Relaxed structures from a DFT study of the aqueous cleavage of the Si-O bond of Si(OH)3-OSi(OH)F2 (a cluster model of SiO2) by HF2⁻; 3 further explicit waters

They can include metastable forms and fragments. Learned potentials proposed many of the starting structures.

The reactants' complex (4 F, 11 H, 8 O and 2 Si atoms, charge -1, singlet), relaxed in B3LYP-D4 in a continuum of water:
25
pbc="F F F"
O 2.092 0.72 -1.757
Si 2.638 0.144 -0.378
F 3.304 -1.294 -0.618
F 3.873 1.035 0.124
O 1.589 0.059 0.824
Si 0.398 -0.63 1.718
O 0.831 -0.693 3.293
O 0.107 -2.135 1.194
O -0.908 0.337 1.635
F 0.104 -2.339 -1.344
F -0.24 1.494 -2.05
O -1.466 -0.682 -1.97
O -0.755 2.566 0.276
O -3.033 -0.577 0.144
H 1.13 1.051 -1.883
H 1.494 -1.344 3.565
H 0.097 -2.279 0.199
H -0.72 -1.461 -1.694
H -0.823 1.224 1.161
H -2.12 -0.621 -1.206
H -0.984 0.218 -2.017
H -0.546 2.223 -0.635
H 0.002 3.117 0.525
H -2.356 -0.25 0.783
H -3.71 0.117 0.11

The products' complex (4 F, 11 H, 8 O and 2 Si atoms, charge -1, singlet), relaxed in B3LYP-D4 in a continuum of water:
25
pbc="F F F"
O 0.202 -1.424 -1.608
Si 1.677 -1.492 -1.001
F 2.683 -0.518 -1.783
F 2.258 -2.949 -1.336
O 1.847 -1.156 0.562
Si 0.778 2.115 0.759
O 2.138 1.492 1.401
O 0.921 2.274 -0.845
O -0.563 1.302 1.186
F 0.686 3.566 1.452
F -1.715 -0.091 -0.643
O -2.233 -2.231 0.849
O -0.069 -1.333 2.274
O -1.326 1.974 -2.25
H -0.55 -0.871 -1.218
H 2.287 0.547 1.179
H 0.108 2.219 -1.424
H -1.055 0.777 0.486
H 1.095 -1.329 1.232
H -3.076 -2.144 1.321
H -2.175 -1.432 0.269
H -0.852 -1.762 1.845
H -0.281 -0.38 2.22
H -1.606 1.16 -1.762
H -1.179 1.688 -3.165

An intermediate (4 F, 11 H, 8 O and 2 Si atoms, charge -1, singlet), relaxed in B3LYP-D4 in a continuum of water:
25
pbc="F F F"
O -1.984 2.053 -0.906
Si -1.312 1.646 0.496
F -2.373 0.785 1.362
F -1.185 3.011 1.333
O 0.037 0.828 0.473
Si 1.666 0.84 -0.126
O 1.21 -0.162 -1.414
O 2.176 0.119 1.311
O 1.629 2.505 -0.31
F 3.311 0.801 -0.716
F -2.513 0.131 -2.465
O -1.667 -2.115 0.79
O 0.572 -1.857 2.301
O -0.989 -1.5 -1.653
H -2.21 1.319 -1.564
H 1.939 -0.42 -1.996
H 3.122 -0.088 1.324
H 2.453 2.873 -0.659
H -1.717 -0.768 -2.042
H -2.232 -1.39 1.104
H -0.841 -2.038 1.338
H 1.115 -2.658 2.341
H 1.173 -1.153 1.949
H -0.109 -1.002 -1.56
H -1.269 -1.759 -0.71
